Relaxed structures: Pnma Ir2Si(010) on Fm-3m CoSi2(110)

1 cell of Ir2Si(010) on 2 of CoSi2(110), with [100] along [001]; the film is strained by +0.8% and −1.8% in the plane and +0.7% along its normal. The learned potential PET-MAD placed the film on the substrate, for up to three pairs of terminations. DFT then relaxed up to 6 Å on each side of the interface, with the rest of the substrate held and the rest of the film rigid, and the same atoms of each slab alone.

The strained slab of Pnma Ir2Si(010) alone (24 Ir and 12 Si atoms), relaxed in r2SCAN+rVV10:
36
Lattice="0 5.3079 0 -7.5065 0 0 0 0 24" pbc="T T F"
Si -6.586 1.271 6.944
Si -4.161 3.925 6.944
Ir -4.057 1.519 7.06
Ir -1.246 2.27 7.07
Ir -6.69 4.173 7.061
Ir -1.994 4.924 7.07
Ir -0.256 0.55 9.036
Si -2.736 0.807 8.978
Ir -5.723 2.449 8.991
Ir -2.984 3.204 9.036
Si -0.505 3.461 8.978
Ir -5.023 5.103 8.991
Si -6.478 1.224 10.999
Ir -4.056 1.462 11.001
Ir -1.241 2.203 10.983
Si -4.269 3.877 11
Ir -6.69 4.117 10.999
Ir -2 4.856 10.983
Ir -0.278 0.538 12.991
Si -2.738 0.756 12.987
Ir -5.726 2.46 13.01
Ir -2.963 3.192 12.993
Si -0.501 3.411 12.985
Ir -5.019 5.114 13.015
Si -6.512 1.213 15.022
Ir -3.994 1.447 14.96
Ir -1.293 2.205 14.977
Si -4.237 3.866 15.021
Ir -6.754 4.102 14.961
Ir -1.948 4.859 14.981
Ir -0.305 0.511 16.941
Ir -5.745 2.422 16.917
Ir -2.936 3.168 16.939
Ir -5 5.077 16.916
Si -2.805 0.733 17.031
Si -0.434 3.382 17.033
